Relaxed crystal structures

Li4MnO2F3 (C2/m), relaxed in r2SCAN:
{"group": "C2/m", "cell": {"a": 5.163, "b": 2.81, "c": 11.937, "beta": 101.16}, "sites": [["Mn", "2a", 0, 0, 0], ["O", "4i", 0.6671, 0, 0.0972], ["Li", "4i", 0.3887, 0, 0.2079], ["F", "4i", 0.0902, 0, 0.3052], ["Li", "4i", 0.7954, 0, 0.4025], ["F", "2d", 0.5, 0, 0.5]]}

Li4MnOCl4 (P-3m1), relaxed in r2SCAN:
{"group": "P-3m1", "cell": {"a": 3.468, "c": 29.593}, "sites": [["Li", "1a", 0, 0, 0], ["O", "2d", "1/3", "2/3", 0.0432], ["Mn", "2d", "2/3", "1/3", 0.0665], ["Cl", "2d", "2/3", "1/3", 0.1462], ["Li", "2c", 0, 0, 0.1947], ["Cl", "2d", "1/3", "2/3", 0.2459], ["Li", "2d", "2/3", "1/3", 0.2967], ["Cl", "2c", 0, 0, 0.3475], ["Li", "2d", "1/3", "2/3", 0.3984], ["Cl", "2d", "2/3", "1/3", 0.4492], ["Li", "1b", 0, 0, 0.5]]}

LiMnOCl (C2/m), relaxed in r2SCAN:
{"group": "C2/m", "cell": {"a": 5.666, "b": 3.328, "c": 11.449, "beta": 99.24}, "sites": [["Li", "2a", 0, 0, 0], ["Li", "2d", 0, 0.5, 0.5], ["Mn", "4i", 0.216, 0, 0.6872], ["O", "4i", 0.1382, 0, 0.384], ["Cl", "4i", 0.3781, 0, 0.1358]]}

Li4MnOCl4 (P3m1), relaxed in r2SCAN:
{"group": "P3m1", "cell": {"a": 3.536, "c": 29.39}, "sites": [["Mn", "1a", 0, 0, 0], ["O", "1b", "1/3", "2/3", 0.0155], ["Mn", "1b", "1/3", "2/3", 0.0846], ["O", "1a", 0, 0, 0.1016], ["Li", "1a", 0, 0, 0.163], ["Cl", "1b", "1/3", "2/3", 0.2069], ["Li", "1c", "2/3", "1/3", 0.2623], ["Cl", "1a", 0, 0, 0.3087], ["Li", "1b", "1/3", "2/3", 0.364], ["Cl", "1c", "2/3", "1/3", 0.4105], ["Li", "1a", 0, 0, 0.4658], ["Cl", "1b", "1/3", "2/3", 0.5123], ["Li", "1c", "2/3", "1/3", 0.5676], ["Cl", "1a", 0, 0, 0.6141], ["Li", "1b", "1/3", "2/3", 0.6694], ["Cl", "1c", "2/3", "1/3", 0.7159], ["Li", "1a", 0, 0, 0.7712], ["Cl", "1b", "1/3", "2/3", 0.8177], ["Li", "1c", "2/3", "1/3", 0.8733], ["Cl", "1a", 0, 0, 0.9177]]}

Li4MnOBr4 (P3m1), relaxed in r2SCAN:
{"group": "P3m1", "cell": {"a": 3.734, "c": 30.98}, "sites": [["Mn", "1a", 0, 0, 0], ["O", "1b", "1/3", "2/3", 0.01], ["Mn", "1b", "1/3", "2/3", 0.0735], ["O", "1a", 0, 0, 0.0849], ["Li", "1a", 0, 0, 0.1431], ["Br", "1b", "1/3", "2/3", 0.1877], ["Li", "1c", "2/3", "1/3", 0.2451], ["Br", "1a", 0, 0, 0.2922], ["Li", "1b", "1/3", "2/3", 0.3496], ["Br", "1c", "2/3", "1/3", 0.3966], ["Li", "1a", 0, 0, 0.454], ["Br", "1b", "1/3", "2/3", 0.501], ["Li", "1c", "2/3", "1/3", 0.5585], ["Br", "1a", 0, 0, 0.6055], ["Li", "1b", "1/3", "2/3", 0.6629], ["Br", "1c", "2/3", "1/3", 0.7099], ["Li", "1a", 0, 0, 0.7673], ["Br", "1b", "1/3", "2/3", 0.8144], ["Li", "1c", "2/3", "1/3", 0.8723], ["Br", "1a", 0, 0, 0.917]]}

Li2Mn2Hg13O3 (P-1), relaxed in r2SCAN:
{"group": "P-1", "cell": {"a": 3.08, "b": 3.171, "c": 47.58, "alpha": 88.54, "beta": 89.89, "gamma": 61.16}, "sites": [["Li", "2i", 0.0473, 0.3933, 0.5707], ["Mn", "2i", 0.3617, 0.7727, 0.5272], ["Hg", "1a", 0, 0, 0], ["Hg", "2i", 0.0277, 0.9806, 0.063], ["Hg", "2i", 0.049, 0.9631, 0.1262], ["Hg", "2i", 0.0678, 0.9425, 0.1895], ["Hg", "2i", 0.08, 0.9134, 0.2526], ["Hg", "2i", 0.0855, 0.8821, 0.3161], ["Hg", "2i", 0.3989, 0.6895, 0.6234], ["O", "1g", 0, 0.5, 0.5], ["O", "2i", 0.2882, 0.9343, 0.4487]]}

Li2Mn2Hg13O3 (C2/m), relaxed in r2SCAN:
{"group": "C2/m", "cell": {"a": 5.339, "b": 3.194, "c": 47.849, "beta": 91.62}, "sites": [["Li", "4i", 0.4916, 0, 0.5702], ["Mn", "4i", 0.176, 0, 0.473], ["Hg", "2a", 0, 0, 0], ["Hg", "4i", 0.0163, 0, 0.0627], ["Hg", "4i", 0.0302, 0, 0.1256], ["Hg", "4i", 0.0456, 0, 0.1885], ["Hg", "4i", 0.0671, 0, 0.2511], ["Hg", "4i", 0.0952, 0, 0.3136], ["Hg", "4i", 0.1641, 0, 0.3768], ["O", "2d", 0, 0.5, 0.5], ["O", "4i", 0.1534, 0, 0.5511]]}

Li2Mn2Hg13O3 (Cm), relaxed in r2SCAN:
{"group": "Cm", "cell": {"a": 95.37, "b": 3.209, "c": 5.278, "beta": 92.82}, "sites": [["Li", "2a", 0, 0, 0], ["Li", "2a", 0.0455, 0, 0.7248], ["Li", "2a", 0.4998, 0, 0.4985], ["Li", "2a", 0.5449, 0, 0.2429], ["Mn", "2a", 0.0216, 0, 0.3742], ["Mn", "2a", 0.0695, 0, 0.1358], ["Mn", "2a", 0.522, 0, 0.8753], ["Mn", "2a", 0.5699, 0, 0.6391], ["Hg", "2a", 0.0946, 0, 0.8229], ["Hg", "2a", 0.1254, 0, 0.8357], ["Hg", "2a", 0.1566, 0, 0.8584], ["Hg", "2a", 0.1881, 0, 0.8868], ["Hg", "2a", 0.2198, 0, 0.9125], ["Hg", "2a", 0.2515, 0, 0.9415], ["Hg", "2a", 0.2832, 0, 0.97], ["Hg", "2a", 0.3149, 0, 0.9984], ["Hg", "2a", 0.3465, 0, 0.0239], ["Hg", "2a", 0.3781, 0, 0.047], ["Hg", "2a", 0.4094, 0, 0.0722], ["Hg", "2a", 0.4406, 0, 0.1025], ["Hg", "2a", 0.4723, 0, 0.1488], ["Hg", "2a", 0.5946, 0, 0.3217], ["Hg", "2a", 0.6255, 0, 0.3358], ["Hg", "2a", 0.6567, 0, 0.3585], ["Hg", "2a", 0.6883, 0, 0.3869], ["Hg", "2a", 0.7199, 0, 0.4127], ["Hg", "2a", 0.7516, 0, 0.4416], ["Hg", "2a", 0.7831, 0, 0.4699], ["Hg", "2a", 0.8146, 0, 0.4983], ["Hg", "2a", 0.8462, 0, 0.5238], ["Hg", "2a", 0.878, 0, 0.547], ["Hg", "2a", 0.9096, 0, 0.5725], ["Hg", "2a", 0.9411, 0, 0.603], ["Hg", "2a", 0.9729, 0, 0.6493], ["O", "2a", 0.0093, 0, 0.657], ["O", "2a", 0.0327, 0, 0.0869], ["O", "2a", 0.0607, 0, 0.4648], ["O", "2a", 0.5088, 0, 0.1777], ["O", "2a", 0.5329, 0, 0.5522], ["O", "2a", 0.5602, 0, 0.9607]]}
